Relaxed structures from a DFT study of these cases:
- tetrakis(dimethylamido)hafnium adsorbed on a full inhibitor layer of 1,3-diisopropylimidazol-2-ylidene (bound by IiPr + H* → C9H17N2*; 0.7 per nm²) on amorphous SiO2 with 4.1 OH per nm²
- the reaction O-H* + Hf(NMe2)4 → O-Hf(NMe2)3* + HNMe2 (Hf(NMe2)4 = tetrakis(dimethylamido)hafnium) at a full inhibitor layer of 1,3-diisopropylimidazol-2-ylidene (bound by IiPr + H* → C9H17N2*; 0.7 per nm²) on amorphous SiO2 with 4.1 OH per nm²

They can include metastable forms and reference structures, such as a clean host or a free molecule. Learned potentials proposed many of the starting structures, and made any amorphous part.

A slab (C17H52HfN6O60Si29), relaxed in r2SCAN+rVV10 with the first 34 atoms held:
165
Lattice="12.0481 0 0 -0.1842 12.0409 0 0 0 30" pbc="T T F"
H 6.495 8.504 6
H 1.397 2.37 6.221
H 5.891 4.253 6.189
H 11.44 11.547 6.236
O 0.269 11.591 6.618
O 0.771 2.226 6.933
O 8.161 3.645 7.092
H 10.633 4.226 7.212
Si 6.606 3.958 7.436
Si 6.571 8.685 7.449
Si 0.771 0.764 7.654
O 7.192 10.182 7.744
H 2.94 4.14 7.884
Si 9.444 3.98 8.027
O 5.941 2.668 8.148
O 7.549 7.546 8.092
O 5.076 8.57 8.086
O 2.237 0.405 8.21
O 6.488 5.182 8.481
O 9.145 0.083 8.704
O 11.695 0.874 8.784
O 9.067 5.368 8.81
O 3.884 10.753 8.875
O 9.703 2.679 8.951
Si 7.654 6.183 8.968
Si 7.948 10.878 9.001
Si 3.326 0.06 9.346
Si 10.2 1.178 9.301
Si 4.285 9.267 9.312
O 8.806 9.659 9.647
O 2.968 8.441 9.835
O 6.863 11.426 10.101
O 5.329 9.28 10.562
O 2.308 11.819 10.685
Si 3.003 4.294 9.332
O 3.015 5.89 9.463
O 4.475 1.163 9.664
Si 5.368 2.518 9.677
O 4.367 3.738 9.992
O 1.783 3.614 10.163
O 7.292 6.439 10.522
Si 2.851 7.022 10.57
O 6.507 2.656 10.843
O 10.341 1.076 10.9
Si 9.187 9.472 11.219
O 1.408 6.805 11.272
O 10.678 9.985 11.488
O 11.715 3.227 11.585
O 4.128 7.032 11.587
Si 1.274 3.312 11.673
O 8.983 7.957 11.719
Si 7.105 11.492 11.706
O 9.048 3.169 11.792
Si 4.96 8.406 11.91
O 7.956 0.868 11.987
Si 10.435 2.311 11.953
Si 7.611 2.436 12.028
Si 7.641 7.076 11.956
Si 1.997 0.304 12.125
O 8.172 10.361 12.108
O 1.981 1.94 12.225
O 0.308 11.837 12.299
O 6.393 7.984 12.512
O 1.63 4.588 12.651
Si 1.124 6.142 12.725
O 5.857 11.342 12.731
O 3.961 9.263 12.848
Si 11.468 10.581 12.763
O 7.901 5.976 13.101
O 0.383 9.352 13.204
O 11.645 6.257 13.255
O 2.718 11.627 13.272
O 10.68 1.754 13.436
O 7.177 2.714 13.565
H 4.664 3.527 13.565
H 4.274 5.249 13.643
O 1.939 7.134 13.746
Si 3.343 10.286 13.94
O 10.483 11.153 13.916
C 4.558 4.378 14.237
Si 1.164 8.472 14.311
Si 5.93 11.298 14.384
Si 10.295 0.604 14.528
O 8.677 0.682 14.663
H 5.537 4.55 14.69
Si 8.245 6.259 14.677
O 9.609 7.161 14.705
H 7.961 10.446 14.692
H 2.574 3.801 14.795
Si 11.141 6.669 14.775
Si 7.466 1.764 14.898
O 2.294 9.472 14.891
O 7.043 10.213 14.872
O 4.531 10.707 14.932
O 6.189 0.751 14.966
H 6.99 8.049 15.151
C 3.519 4.042 15.285
O 0.047 7.886 15.327
O 7.046 7.11 15.386
O 8.597 4.916 15.462
H 4.081 1.996 15.592
H 8.12 4.052 15.698
H 10.519 4.878 15.826
O 11.328 5.412 15.772
H 4.898 6.542 15.754
O 11.018 0.832 15.919
N 3.216 5.234 16.11
O 7.689 2.665 16.183
C 3.936 2.894 16.194
C 3.954 6.338 16.238
H 10.488 1.291 16.723
H 4.877 3.114 16.707
H 4.243 8.964 16.677
H 3.167 2.684 16.94
H 1.343 4.593 16.935
C 2.113 5.343 16.917
N 3.342 7.156 17.102
H 11.463 3.28 17.21
H 7.262 10.265 17.258
H 9.832 3.954 17.375
H 7.194 4.951 17.37
H 5.008 11.289 17.366
C 2.189 6.547 17.54
C 3.903 8.445 17.575
H 1.951 9.394 17.599
C 10.566 3.293 17.846
H 8.654 11.214 17.771
H 5.511 5.13 17.891
N 6.99 0.142 18.019
N 10.013 1.958 18.014
H 5.885 7.649 17.961
C 7.611 10.979 18.013
H 5.015 0.814 18.166
C 6.524 4.831 18.221
H 1.503 7.024 18.213
C 2.821 9.27 18.243
C 5.399 11.921 18.178
Hf 7.865 1.938 18.322
H 11.882 1.08 18.477
C 5.085 8.167 18.492
H 3.224 10.259 18.457
N 6.539 3.49 18.735
H 10.847 3.749 18.806
C 10.876 1.185 18.907
H 5.48 9.11 18.866
H 6.817 5.57 18.988
H 7.606 10.465 18.988
H 10.471 0.184 19.058
H 5.18 11.411 19.133
H 2.513 8.828 19.193
H 4.777 7.555 19.343
H 4.574 3.586 19.503
C 5.607 3.384 19.838
H 10.971 1.659 19.892
N 8.121 1.575 20.345
H 5.629 2.385 20.278
H 9.014 3.478 20.471
H 5.826 4.11 20.639
H 7.029 11.756 20.634
C 8.7 2.65 21.117
C 7.696 0.507 21.207
H 9.586 2.327 21.689
H 8.537 0.058 21.762
H 7.985 3.064 21.847
H 6.975 0.856 21.969

A slab (C17H52HfN6O60Si29), relaxed in r2SCAN+rVV10 with the first 34 atoms held:
165
Lattice="12.0481 0 0 -0.1842 12.0409 0 0 0 30" pbc="T T F"
H 6.495 8.504 6
H 1.397 2.37 6.221
H 5.891 4.253 6.189
H 11.44 11.547 6.236
O 0.269 11.591 6.618
O 0.771 2.226 6.933
O 8.161 3.645 7.092
H 10.633 4.226 7.212
Si 6.606 3.958 7.436
Si 6.571 8.685 7.449
Si 0.771 0.764 7.654
O 7.192 10.182 7.744
H 2.94 4.14 7.884
Si 9.444 3.98 8.027
O 5.941 2.668 8.148
O 7.549 7.546 8.092
O 5.076 8.57 8.086
O 2.237 0.405 8.21
O 6.488 5.182 8.481
O 9.145 0.083 8.704
O 11.695 0.874 8.784
O 9.067 5.368 8.81
O 3.884 10.753 8.875
O 9.703 2.679 8.951
Si 7.654 6.183 8.968
Si 7.948 10.878 9.001
Si 3.326 0.06 9.346
Si 10.2 1.178 9.301
Si 4.285 9.267 9.312
O 8.806 9.659 9.647
O 2.968 8.441 9.835
O 6.863 11.426 10.101
O 5.329 9.28 10.562
O 2.308 11.819 10.685
Si 3.008 4.29 9.332
O 3.013 5.887 9.462
O 4.474 1.163 9.663
Si 5.373 2.515 9.68
O 4.374 3.74 9.993
O 1.791 3.601 10.159
O 7.29 6.435 10.521
Si 2.851 7.02 10.568
O 6.511 2.642 10.849
O 10.338 1.079 10.9
Si 9.182 9.469 11.219
O 1.408 6.801 11.272
O 10.673 9.979 11.493
O 11.716 3.236 11.572
O 4.13 7.029 11.582
Si 1.276 3.306 11.669
O 8.981 7.952 11.715
Si 7.098 11.489 11.707
O 9.044 3.164 11.802
Si 10.438 2.319 11.947
Si 4.959 8.404 11.909
O 7.953 0.859 12.018
Si 7.606 2.429 12.047
Si 7.639 7.072 11.955
Si 1.993 0.294 12.127
O 8.164 10.355 12.105
O 1.97 1.93 12.226
O 0.307 11.819 12.303
O 6.393 7.982 12.508
O 1.647 4.58 12.644
Si 1.136 6.132 12.725
O 5.84 11.337 12.72
O 3.957 9.254 12.848
Si 11.457 10.573 12.77
O 7.903 5.978 13.103
O 0.357 9.34 13.232
O 11.661 6.226 13.269
O 2.713 11.616 13.272
O 10.707 1.763 13.428
O 7.168 2.722 13.579
H 4.592 3.717 13.675
O 1.948 7.129 13.742
H 4.371 5.466 13.789
Si 3.341 10.276 13.941
O 10.461 11.164 13.908
Si 1.164 8.457 14.321
C 4.563 4.559 14.366
Si 5.921 11.302 14.373
Si 10.313 0.621 14.517
O 8.714 0.76 14.723
Si 8.25 6.288 14.674
O 9.629 7.168 14.687
H 7.967 10.496 14.747
H 5.551 4.623 14.828
Si 11.147 6.645 14.783
O 7.046 10.225 14.845
O 6.187 0.753 14.949
Si 7.448 1.783 14.929
H 2.524 4.183 14.892
O 2.294 9.462 14.893
O 4.529 10.703 14.929
H 7.029 8.122 15.091
O 7.067 7.186 15.349
O 0.065 7.849 15.342
C 3.485 4.304 15.398
O 8.586 4.955 15.48
H 3.818 2.197 15.604
H 8.073 4.136 15.773
O 11.29 5.383 15.783
O 11.135 0.81 15.873
H 10.44 4.91 15.858
H 5.101 6.649 15.953
O 7.584 2.721 16.202
C 3.763 3.074 16.251
N 3.296 5.494 16.263
C 4.13 6.527 16.415
H 10.711 1.239 16.689
H 4.72 3.167 16.769
H 4.692 9.068 16.794
H 2.974 2.908 16.986
H 1.327 5.053 17.003
C 2.174 5.718 17.023
H 7.736 10.288 17.093
H 6.296 4.625 17.164
N 3.568 7.404 17.253
H 9.206 11.24 17.326
H 5.608 11.28 17.298
H -0.018 2.948 17.39
H 2.385 9.812 17.433
C 2.345 6.914 17.646
N 7.607 0.231 17.749
H 10.598 3.96 17.66
H 7.217 6.049 17.66
C 4.212 8.669 17.692
C 8.203 11.057 17.724
H 5.613 0.865 17.953
C 6.82 5.082 18.006
C 6.037 11.995 18.021
C 11.18 3.132 18.064
N 10.349 1.942 18.206
Hf 8.261 2.176 18.239
C 3.169 9.658 18.174
H 1.684 7.46 18.292
H 6.033 7.705 18.368
H 3.662 10.613 18.351
N 7.855 4.216 18.483
H 11.981 0.64 18.56
H 8.324 10.594 18.723
H 6.067 5.309 18.788
C 5.261 8.37 18.751
C 11.036 0.951 19.028
H 11.583 3.46 19.034
H 5.874 11.575 19.031
H 9.211 5.725 19.084
H 2.724 9.339 19.119
H 5.736 9.302 19.058
H 10.424 0.057 19.155
C 8.634 4.884 19.505
H 4.801 7.91 19.627
H 11.267 1.349 20.025
H 9.345 4.194 19.973
N 7.635 1.887 20.197
H 8.011 5.295 20.316
H 8.279 11.99 20.268
H 6.553 3.653 20.526
C 7.902 0.645 20.893
C 6.845 2.745 21.051
H 6.976 0.136 21.206
H 5.925 2.235 21.382
H 8.49 0.815 21.809
H 7.386 3.034 21.968

A slab (C9H28N2O60Si29), relaxed in r2SCAN+rVV10 with the first 34 atoms held:
128
Lattice="12.0481 0 0 -0.1842 12.0409 0 0 0 27.5" pbc="T T F"
H 6.495 8.504 6
H 1.397 2.37 6.221
H 5.891 4.253 6.189
H 11.44 11.547 6.235
O 0.269 11.591 6.618
O 0.771 2.226 6.933
O 8.161 3.645 7.092
H 10.633 4.226 7.212
Si 6.606 3.958 7.436
Si 6.571 8.685 7.449
Si 0.771 0.764 7.654
O 7.192 10.182 7.743
H 2.94 4.14 7.884
Si 9.444 3.98 8.027
O 5.941 2.668 8.148
O 7.549 7.546 8.092
O 5.076 8.57 8.086
O 2.237 0.405 8.21
O 6.488 5.182 8.481
O 9.145 0.083 8.704
O 11.695 0.874 8.784
O 9.067 5.368 8.81
O 3.884 10.753 8.875
O 9.703 2.679 8.951
Si 7.654 6.183 8.968
Si 7.948 10.878 9
Si 3.326 0.06 9.347
Si 10.2 1.178 9.301
Si 4.285 9.267 9.312
O 8.806 9.659 9.647
O 2.968 8.441 9.835
O 6.863 11.426 10.101
O 5.329 9.28 10.562
O 2.308 11.819 10.685
Si 3.022 4.295 9.331
O 3.024 5.89 9.468
O 4.469 1.164 9.661
Si 5.368 2.511 9.666
O 4.388 3.744 9.995
O 1.815 3.593 10.157
O 7.309 6.418 10.531
Si 2.85 7.023 10.574
O 6.534 2.61 10.799
O 10.363 1.092 10.898
Si 9.181 9.457 11.219
O 1.403 6.79 11.271
O 11.727 3.275 11.534
O 10.665 9.989 11.504
O 4.126 7.043 11.588
Si 1.289 3.312 11.665
O 8.996 7.942 11.707
Si 7.112 11.495 11.707
O 9.05 3.183 11.758
Si 10.454 2.361 11.908
Si 4.976 8.404 11.915
O 8.008 0.854 12.002
Si 7.627 2.421 11.985
Si 7.662 7.05 11.974
Si 1.998 0.283 12.135
O 8.153 10.338 12.109
O 1.952 1.922 12.227
O 0.317 11.797 12.342
O 6.411 7.976 12.499
O 1.663 4.577 12.645
Si 1.143 6.13 12.734
Si 11.43 10.575 12.796
O 5.876 11.391 12.752
O 4.009 9.272 12.873
O 7.933 5.99 13.144
H 4.147 4.048 13.217
O 11.688 6.189 13.319
O 0.273 9.334 13.325
O 2.735 11.615 13.271
O 10.728 1.825 13.397
O 7.13 2.723 13.488
H 4.526 5.712 13.676
O 1.964 7.157 13.715
O 10.391 11.212 13.886
C 4.534 4.678 14.017
Si 3.371 10.284 13.964
H 5.564 4.379 14.212
Si 1.163 8.45 14.35
Si 5.95 11.334 14.406
Si 10.323 0.683 14.466
H 7.985 10.4 14.542
Si 8.268 6.319 14.736
O 9.663 7.21 14.69
O 8.768 0.936 14.802
Si 11.15 6.608 14.833
Si 7.433 1.887 14.878
H 3.083 2.488 14.943
O 2.302 9.467 14.887
O 7.094 10.281 14.892
O 6.253 0.775 15.018
H 7.001 8.177 15.027
O 4.55 10.748 14.951
H 2.689 4.922 15.112
C 3.687 4.51 15.268
O 7.095 7.273 15.356
O 0.136 7.767 15.4
O 8.496 5.035 15.624
C 3.575 3.066 15.726
O 11.268 0.79 15.777
O 11.17 5.334 15.824
H 4.557 2.621 15.894
H 7.91 3.855 15.869
H 10.24 5.004 15.915
O 7.434 2.905 16.095
H 11.263 1.626 16.249
N 4.274 5.355 16.334
H 2.885 6.986 16.382
H 2.985 2.983 16.64
C 3.816 6.584 16.738
H 6.073 4.25 16.758
C 5.447 5.12 16.921
C 4.743 7.091 17.597
H 7.769 5.862 17.744
N 5.748 6.161 17.698
H 7.343 8.311 17.824
H 4.771 8.033 18.112
C 7.025 6.264 18.438
C 7.352 7.714 18.735
H 8.352 7.762 19.165
H 6.734 4.364 19.441
H 6.659 8.143 19.463
C 6.958 5.402 19.69
H 7.921 5.427 20.2
H 6.194 5.773 20.377

A slab (C17H52HfN6O60Si29), relaxed in r2SCAN+rVV10 with the first 34 atoms held:
165
Lattice="12.0481 0 0 -0.1842 12.0409 0 0 0 30" pbc="T T F"
H 6.495 8.504 6
H 1.397 2.37 6.221
H 5.891 4.253 6.189
H 11.44 11.547 6.236
O 0.269 11.591 6.618
O 0.771 2.226 6.933
O 8.161 3.645 7.092
H 10.633 4.226 7.212
Si 6.606 3.958 7.436
Si 6.571 8.685 7.449
Si 0.771 0.764 7.654
O 7.192 10.182 7.744
H 2.94 4.14 7.884
Si 9.444 3.98 8.027
O 5.941 2.668 8.148
O 7.549 7.546 8.092
O 5.076 8.57 8.086
O 2.237 0.405 8.21
O 6.488 5.182 8.481
O 9.145 0.083 8.704
O 11.695 0.874 8.784
O 9.067 5.368 8.81
O 3.884 10.753 8.875
O 9.703 2.679 8.951
Si 7.654 6.183 8.968
Si 7.948 10.878 9.001
Si 3.326 0.06 9.346
Si 10.2 1.178 9.301
Si 4.285 9.267 9.312
O 8.806 9.659 9.647
O 2.968 8.441 9.835
O 6.863 11.426 10.101
O 5.329 9.28 10.562
O 2.308 11.819 10.685
Si 3.02 4.293 9.331
O 3.017 5.889 9.47
O 4.47 1.165 9.661
Si 5.37 2.512 9.669
O 4.388 3.745 9.993
O 1.813 3.59 10.156
O 7.308 6.413 10.534
Si 2.843 7.024 10.573
O 6.529 2.616 10.81
O 10.357 1.082 10.896
Si 9.178 9.458 11.221
O 1.394 6.796 11.267
O 11.72 3.263 11.521
O 10.66 9.986 11.514
O 4.12 7.044 11.586
Si 1.277 3.306 11.659
O 8.99 7.94 11.707
Si 7.111 11.495 11.706
O 9.053 3.178 11.763
Si 10.453 2.343 11.917
Si 4.972 8.404 11.911
O 8.004 0.854 11.999
Si 7.63 2.42 11.991
Si 7.656 7.052 11.976
Si 1.993 0.283 12.133
O 8.144 10.334 12.109
O 1.951 1.922 12.226
O 0.315 11.794 12.329
O 6.403 7.974 12.5
O 1.642 4.577 12.639
Si 1.126 6.13 12.726
O 5.869 11.401 12.749
Si 11.426 10.579 12.805
O 4.005 9.275 12.866
H 4.2 4.109 13.058
O 7.915 5.999 13.161
O 11.668 6.201 13.312
O 0.285 9.334 13.314
O 2.729 11.616 13.274
O 10.737 1.813 13.397
O 7.147 2.715 13.504
H 4.554 5.751 13.606
O 1.953 7.144 13.716
C 4.566 4.702 13.897
O 10.414 11.212 13.907
Si 3.371 10.285 13.958
H 5.594 4.4 14.098
Si 1.163 8.449 14.341
Si 5.953 11.334 14.399
Si 10.386 0.696 14.526
H 8.002 10.439 14.583
H 3.119 2.448 14.73
Si 8.249 6.345 14.747
O 9.641 7.243 14.682
O 8.789 0.898 14.792
Si 11.127 6.635 14.817
Si 7.476 1.857 14.875
O 2.313 9.451 14.881
O 7.094 10.269 14.867
O 4.552 10.75 14.944
O 6.275 0.767 15.031
H 2.69 4.86 14.953
C 3.694 4.468 15.119
H 6.986 8.196 15.061
O 7.081 7.289 15.387
O 0.126 7.776 15.396
C 3.609 3.01 15.527
O 8.492 5.063 15.644
H 4.597 2.572 15.679
O 11.266 0.94 15.813
O 11.1 5.362 15.813
H 7.931 3.828 15.877
H 10.139 5.077 15.875
H 1.724 0.664 16.141
O 7.503 2.874 16.107
N 4.23 5.287 16.229
H 2.784 6.865 16.315
H 3.028 2.889 16.441
H 2.407 11.221 16.569
H 10.652 2.978 16.719
H 6.047 4.216 16.664
C 3.715 6.474 16.684
C 5.389 5.058 16.844
H 9.141 9.258 16.839
C 2.083 0.061 16.978
H 7.525 11.109 17.12
H 0.889 2.835 17.287
H 10.803 9.492 17.387
H 2.849 0.64 17.523
C 4.593 6.964 17.602
C 9.759 9.701 17.634
N 10.875 2.815 17.699
H 0.212 4.426 17.68
N 5.625 6.061 17.688
Hf 11.173 0.491 17.85
H 7.66 5.887 17.795
N 9.541 11.125 17.753
N 0.8 11.72 17.838
C 0.178 3.363 17.927
C 8.153 11.477 17.94
H 8.21 0.527 17.976
H 4.568 7.875 18.17
H 7.082 8.275 18.159
H 8.882 3.131 18.26
H 9.91 4.574 18.388
H 1.55 9.816 18.354
C 9.874 3.489 18.536
C 6.861 6.15 18.495
H 9.521 9.17 18.569
C 1.218 10.752 18.83
H 7.744 11.073 18.882
H 0.448 3.21 18.97
C 7.067 7.566 18.988
H 6.648 4.125 19.248
H 2.059 11.124 19.438
H 8.03 7.621 19.495
H 0.396 10.517 19.511
H 10.075 3.251 19.58
C 6.8 5.136 19.628
H 6.3 7.859 19.708
N 11.174 0.804 19.933
H 1.157 1.32 20.071
H 7.738 5.152 20.184
H 9.164 0.285 20.264
H 5.988 5.376 20.317
C 0.261 1.268 20.695
C 10.036 0.648 20.809
H 0.1 2.268 21.141
H 9.749 1.594 21.305
H 0.485 0.592 21.537
H 10.059 11.97 21.619

A slab (C15H45HfN5O60Si29), relaxed in r2SCAN+rVV10 with the first 34 atoms held:
155
Lattice="12.0481 0 0 -0.1842 12.0409 0 0 0 30" pbc="T T F"
H 6.495 8.504 6
H 1.397 2.37 6.221
H 5.891 4.253 6.189
H 11.44 11.547 6.235
O 0.269 11.591 6.618
O 0.771 2.226 6.933
O 8.161 3.645 7.092
H 10.633 4.226 7.212
Si 6.606 3.958 7.436
Si 6.571 8.685 7.449
Si 0.771 0.764 7.654
O 7.192 10.182 7.744
H 2.94 4.14 7.884
Si 9.444 3.98 8.027
O 5.941 2.668 8.148
O 7.549 7.546 8.092
O 5.076 8.57 8.086
O 2.237 0.405 8.21
O 6.488 5.182 8.481
O 9.145 0.083 8.704
O 11.695 0.874 8.784
O 9.067 5.368 8.81
O 3.884 10.753 8.875
O 9.703 2.679 8.951
Si 7.654 6.183 8.968
Si 7.948 10.878 9.001
Si 3.326 0.06 9.346
Si 10.2 1.178 9.301
Si 4.285 9.267 9.312
O 8.806 9.659 9.647
O 2.968 8.441 9.835
O 6.863 11.426 10.101
O 5.329 9.28 10.562
O 2.308 11.819 10.685
Si 3.023 4.295 9.332
O 3.021 5.89 9.475
O 4.469 1.164 9.661
Si 5.37 2.51 9.668
O 4.39 3.744 9.994
O 1.815 3.593 10.158
O 7.312 6.416 10.535
Si 2.846 7.025 10.577
O 6.534 2.609 10.804
O 10.364 1.088 10.897
Si 9.185 9.453 11.215
O 1.398 6.799 11.275
O 11.723 3.275 11.526
O 10.677 9.971 11.478
O 4.122 7.046 11.593
Si 1.283 3.315 11.663
O 8.997 7.94 11.71
Si 7.118 11.495 11.706
O 9.053 3.18 11.759
Si 10.456 2.354 11.912
Si 4.976 8.405 11.915
O 8.013 0.853 12.001
Si 7.631 2.419 11.989
Si 7.663 7.049 11.979
Si 1.995 0.289 12.132
O 8.156 10.334 12.105
O 1.949 1.926 12.227
O 0.317 11.796 12.334
O 6.41 7.975 12.502
O 1.652 4.583 12.643
Si 1.137 6.136 12.737
Si 11.424 10.573 12.774
O 5.88 11.396 12.752
O 4.011 9.279 12.872
H 4.121 3.968 13.185
O 7.934 5.999 13.16
O 11.685 6.201 13.334
O 0.277 9.341 13.318
O 2.737 11.627 13.271
O 10.741 1.817 13.394
O 7.144 2.718 13.496
H 4.534 5.632 13.617
O 1.963 7.163 13.719
O 10.356 11.199 13.832
C 4.506 4.605 13.981
Si 3.376 10.296 13.957
H 5.524 4.282 14.203
Si 1.168 8.463 14.344
Si 5.957 11.342 14.404
Si 10.35 0.674 14.47
H 7.981 10.4 14.488
O 9.666 7.22 14.709
O 8.784 0.924 14.805
Si 8.276 6.318 14.752
Si 11.156 6.627 14.849
Si 7.458 1.879 14.883
H 2.904 2.497 14.91
O 2.304 9.483 14.883
O 7.106 10.289 14.881
O 4.554 10.757 14.949
O 6.264 0.778 15.027
H 2.652 4.943 15.035
H 6.995 8.163 15.053
C 3.626 4.487 15.213
O 7.104 7.264 15.392
O 0.138 7.797 15.406
O 8.516 5.029 15.63
C 3.432 3.056 15.684
O 11.283 0.782 15.752
H 4.387 2.557 15.862
H 7.941 3.852 15.875
H 10.296 4.993 15.936
O 11.205 5.373 15.861
O 7.461 2.899 16.102
N 4.226 5.304 16.292
H 2.813 6.909 16.455
H 2.836 3.029 16.597
H 6.042 4.195 16.644
H 8.954 9.584 16.561
H 10.713 9.753 16.567
C 3.752 6.496 16.779
H 2.684 11.657 16.784
C 5.404 5.046 16.858
C 9.825 9.729 17.213
H 1.942 1.045 17.256
C 2.278 0.057 17.598
Hf 11.423 0.168 17.637
H 1.915 9.438 17.573
H 9.479 2.162 17.732
H 7.722 5.776 17.717
N 5.693 6.035 17.702
C 4.676 6.958 17.667
H 9.926 8.833 17.841
H 7.247 8.193 18.024
N 9.717 10.947 18.003
N 0.954 11.274 17.96
H 10.416 3.612 18.098
H 7.612 10.932 18.115
H 4.69 7.862 18.247
C 6.971 6.094 18.446
C 1.337 9.942 18.361
H 2.954 0.224 18.45
C 10.117 2.63 18.493
H 0.454 9.336 18.573
N 11.27 1.802 18.807
C 8.495 11.021 18.765
C 7.263 7.516 18.878
H 6.742 4.099 19.261
H 8.26 7.548 19.317
H 1.96 9.959 19.268
H 8.436 11.974 19.293
H 9.486 2.798 19.379
H 0.478 3.392 19.402
H 8.435 10.217 19.514
C 6.932 5.115 19.61
H 6.558 7.865 19.636
C 0.108 2.42 19.763
H 0.969 1.776 19.955
H 7.896 5.122 20.118
H 6.159 5.392 20.329
H 11.651 2.601 20.723
